Relaxed crystal structures

HfNi4Pd (F-43m), relaxed in PBEsol:
{"group": "F-43m", "cell": {"a": 6.675}, "sites": [["Hf", "4a", 0, 0, 0], ["Ni", "16e", 0.6244, 0.6244, 0.6244], ["Pd", "4c", 0.25, 0.25, 0.25]]}
